Relaxed structures from a DFT study of these cases:
- the reaction Pd(NH3)* + NH3(g) → Pd(NH3)2* at a top Pd atom (originally bonded to 4 Cl) on α-PdCl2(110)
- the reaction Pd(NH3)2* + 2 Cl* → Pd vacancy + PdCl2(NH3)2(g) at a top Pd atom (originally bonded to 4 Cl) on α-PdCl2(110)
- the reaction Pd* + 2 Cl* → Pd vacancy + PdCl2(g) at a top Pd atom (originally bonded to 4 Cl) on α-PdCl2(110)
- the reaction Pd* + 2 Cl* + 2 NH3(g) → Pd vacancy + PdCl2(NH3)2(g) at a top Pd atom (originally bonded to 4 Cl) on α-PdCl2(110)
- the vacancy left by removing a top Pd atom (originally bonded to 4 Cl) and 2 Cl on α-PdCl2(110)
- the etch reaction PdCl2(s) + 2 NH3(g) → PdCl2(NH3)2(g) of bulk PdCl2 (Pnnm)
- a top Pd atom (originally bonded to 4 Cl) carrying 1 NH3 on α-PdCl2(110)
- a top Pd atom (originally bonded to 4 Cl) carrying 2 NH3 on α-PdCl2(110)

They can include metastable forms and reference structures, such as a clean host or a free molecule. Learned potentials proposed many of the starting structures, and made any amorphous part.

A slab (48 Cl, 6 H, 2 N and 24 Pd atoms), relaxed in r2SCAN+rVV10 with the first 20 atoms held:
80
Lattice="13.2985 0 0 6.4494 11.6299 0 0 0 30" pbc="T T F"
Cl 9.604 1.729 6
Cl 7.892 4.637 6
Cl 6.179 7.544 6
Cl 17.766 10.452 6
Cl 6.134 1.641 6.928
Cl 4.422 4.548 6.93
Cl 16.008 7.456 6.928
Cl 14.296 10.364 6.93
Pd 11.44 0.853 7.105
Pd 3.921 2.296 7.088
Pd 9.727 3.76 7.105
Pd 15.507 5.203 7.088
Pd 8.015 6.668 7.105
Pd 13.795 8.111 7.088
Pd 6.303 9.575 7.104
Pd 12.083 11.018 7.088
Cl 3.413 0.039 7.16
Cl 1.701 2.946 7.162
Cl 13.287 5.854 7.16
Cl 11.575 8.761 7.162
Cl 0.019 0.001 8.148
Cl 11.603 2.908 8.152
Cl 9.885 5.811 8.16
Cl 8.135 8.695 8.207
Cl 8.604 1.11 9.484
Cl 6.886 4.04 9.506
Cl 16.814 9.835 9.474
Cl 5.05 6.854 9.706
Cl 5.069 1.043 10.37
Cl 3.361 3.932 10.427
Cl 13.242 9.77 10.37
Cl 14.954 6.859 10.452
Pd 11.024 10.42 10.548
Pd 10.458 0.235 10.579
Pd 2.854 1.681 10.557
Pd 8.724 3.146 10.59
Pd 14.455 4.602 10.562
Pd 12.742 7.523 10.576
Cl 13.94 2.349 10.725
Pd 6.949 6.017 10.716
Cl 10.528 8.169 10.743
Pd 5.255 8.926 10.71
Cl 8.805 11.052 10.701
Cl 12.242 5.266 10.757
Cl 10.579 2.274 11.67
Cl 8.872 5.174 11.707
Cl 18.76 11.018 11.686
Cl 6.983 7.983 11.943
Cl 7.491 0.609 12.822
Cl 15.658 9.282 12.775
Cl 5.696 3.462 12.891
H 12.342 4.253 13.021
Cl 3.579 6.08 13.285
Cl 3.828 0.522 13.797
Cl 12.348 9.539 13.844
Pd 7.527 2.584 14.002
Cl 1.881 3.222 14.048
N 12.132 4.034 13.993
Pd 15.717 11.272 13.958
H 11.992 3.025 14.091
H 11.272 4.515 14.247
Pd 5.565 5.345 14.219
Pd 17.141 8.203 14.197
Pd 10.099 9.869 14.152
Pd 1.619 0.959 14.446
Cl 10.029 7.564 14.511
Cl 7.859 10.273 14.595
Cl 9.329 1.657 15.134
Cl 17.473 10.288 15.093
Pd 13.666 4.533 15.237
Cl 7.543 4.589 15.18
Pd 12.279 7.706 15.218
Cl 12.866 1.276 15.344
Cl 5.362 7.171 15.623
Cl 14.401 8.141 15.941
H 2.8 4.818 16.076
N 15.202 5.086 16.473
Cl 12.181 5.784 16.498
H 15.158 6.109 16.545
H 15.118 4.68 17.399

A slab (48 Cl, 6 H, 2 N and 24 Pd atoms), relaxed in r2SCAN+rVV10 with the first 20 atoms held:
80
Lattice="13.2985 0 0 6.4494 11.6299 0 0 0 30" pbc="T T F"
Cl 9.604 1.729 6
Cl 7.892 4.637 6
Cl 6.179 7.544 6
Cl 17.766 10.452 6
Cl 6.134 1.641 6.928
Cl 4.422 4.548 6.93
Cl 16.008 7.456 6.928
Cl 14.296 10.364 6.93
Pd 11.44 0.853 7.105
Pd 3.921 2.296 7.088
Pd 9.727 3.76 7.105
Pd 15.507 5.203 7.088
Pd 8.015 6.668 7.105
Pd 13.795 8.111 7.088
Pd 6.303 9.575 7.104
Pd 12.083 11.018 7.088
Cl 3.413 0.039 7.16
Cl 1.701 2.946 7.162
Cl 13.287 5.854 7.16
Cl 11.575 8.761 7.162
Cl 0.021 0.002 8.145
Cl 11.604 2.909 8.152
Cl 9.886 5.811 8.159
Cl 8.136 8.696 8.204
Cl 8.59 1.097 9.475
Cl 6.872 4.03 9.49
Cl 16.808 9.829 9.457
Cl 5.041 6.85 9.69
Cl 5.071 1.049 10.377
Cl 3.363 3.935 10.441
Cl 13.249 9.776 10.354
Cl 14.961 6.862 10.467
Pd 11.031 10.423 10.545
Pd 10.451 0.227 10.561
Pd 2.857 1.685 10.578
Pd 8.712 3.139 10.569
Pd 14.458 4.609 10.586
Pd 12.749 7.53 10.574
Pd 6.943 6.011 10.694
Cl 10.532 8.172 10.716
Pd 5.255 8.923 10.687
Cl 8.812 11.055 10.716
Cl 13.94 2.356 10.755
Cl 12.248 5.278 10.784
Cl 10.566 2.267 11.649
Cl 8.867 5.168 11.681
Cl 18.765 11.019 11.657
Cl 6.986 7.979 11.915
Cl 7.53 0.561 12.841
Cl 15.713 9.253 12.774
Cl 5.736 3.413 12.901
H 12.724 3.308 13.108
Cl 3.615 6.039 13.301
H 11.891 4.687 13.47
Cl 3.984 0.382 13.808
Cl 12.459 9.385 13.814
N 12.34 3.865 13.868
Pd 7.581 2.55 14
Pd 15.783 11.244 13.951
Cl 2.099 3.096 14.082
Pd 10.212 9.729 14.116
Pd 5.607 5.304 14.222
Pd 17.189 8.167 14.201
H 11.64 3.289 14.334
Pd 1.779 0.839 14.44
Cl 10.113 7.418 14.427
Cl 7.974 10.156 14.563
Cl 9.41 1.642 15.114
Cl 17.549 10.26 15.07
Pd 13.797 4.356 15.207
Cl 7.6 4.563 15.16
Pd 12.356 7.528 15.155
Cl 13.02 1.187 15.313
Cl 5.414 7.134 15.62
Cl 14.476 7.938 15.902
H 2.865 4.603 16.225
Cl 12.22 5.577 16.386
N 15.246 4.91 16.538
H 15.22 5.937 16.563
H 15.075 4.545 17.47

A slab (48 Cl, 6 H, 2 N and 24 Pd atoms), relaxed in r2SCAN+rVV10 with the first 20 atoms held:
80
Lattice="13.2985 0 0 6.4494 11.6299 0 0 0 30" pbc="T T F"
Cl 9.604 1.729 6
Cl 7.892 4.637 6
Cl 6.179 7.544 6
Cl 17.766 10.452 6
Cl 6.134 1.641 6.928
Cl 4.422 4.548 6.93
Cl 16.008 7.456 6.928
Cl 14.296 10.364 6.93
Pd 11.44 0.853 7.105
Pd 3.921 2.296 7.088
Pd 9.727 3.76 7.105
Pd 15.507 5.203 7.088
Pd 8.015 6.668 7.105
Pd 13.795 8.111 7.088
Pd 6.303 9.575 7.104
Pd 12.083 11.018 7.088
Cl 3.413 0.039 7.16
Cl 1.701 2.946 7.162
Cl 13.287 5.854 7.16
Cl 11.575 8.761 7.162
Cl 0.021 0 8.145
Cl 11.592 2.902 8.165
Cl 9.885 5.81 8.16
Cl 8.151 8.704 8.188
Cl 8.566 1.119 9.549
Cl 6.886 4.045 9.524
Cl 16.788 9.871 9.48
Cl 5.095 6.902 9.63
Cl 5.1 1.034 10.432
Cl 3.394 3.933 10.363
Cl 14.978 6.859 10.424
Cl 13.261 9.76 10.407
Pd 2.888 1.679 10.525
Pd 14.48 4.602 10.451
Pd 10.437 0.26 10.614
Pd 8.714 3.16 10.636
Pd 12.764 7.513 10.587
Pd 11.047 10.41 10.58
Cl 13.969 2.344 10.652
Pd 6.976 6.052 10.68
Cl 10.55 8.158 10.738
Pd 5.271 8.968 10.66
Cl 8.832 11.061 10.735
Cl 12.273 5.253 10.76
Cl 10.555 2.284 11.744
Cl 8.869 5.201 11.713
Cl 18.761 11.045 11.672
Cl 7.048 8.059 11.832
Cl 15.651 9.274 12.797
Cl 7.4 0.513 12.949
Cl 5.721 3.403 12.92
H 13.473 4.501 13.029
Cl 3.794 6.146 13.107
H 14.448 3.178 13.208
N 14.197 4.079 13.608
H 15.01 4.696 13.587
Cl 3.64 0.556 14.049
Pd 7.545 2.533 14.044
Cl 12.125 9.414 14.017
Pd 15.708 11.248 13.994
Pd 5.72 5.369 14.127
Pd 17.28 8.255 14.087
Cl 9.571 7.573 14.248
Pd 9.86 9.87 14.151
Pd 11.863 7.172 14.537
Cl 7.62 10.297 14.458
Cl 11.514 4.92 14.939
Cl 14.086 6.998 14.947
Cl 17.516 10.316 15.077
Cl 9.331 1.608 15.199
Cl 7.638 4.567 15.155
Pd 1.691 0.735 15.349
Cl 5.636 7.294 15.398
Pd 13.548 3.929 15.523
Cl 2.24 2.865 16.077
Cl 13.163 0.664 16.71
N 12.915 3.759 17.459
H 12.84 2.749 17.616
H 12.015 4.206 17.603
H 13.59 4.148 18.109

A molecule (2 Cl, 6 H, 2 N and 1 Pd atoms), relaxed in r2SCAN+rVV10:
11
pbc="F F F"
Pd 0.002 -0.001 0
Cl 1.723 -1.476 -0.331
Cl -1.739 1.453 0.317
N -0.373 -0.849 1.813
H -1.354 -1.098 1.879
H -0.167 -0.187 2.552
H 0.21 -1.674 1.918
N 0.375 0.847 -1.813
H 1 1.637 -1.698
H -0.495 1.181 -2.215
H 0.818 0.167 -2.422
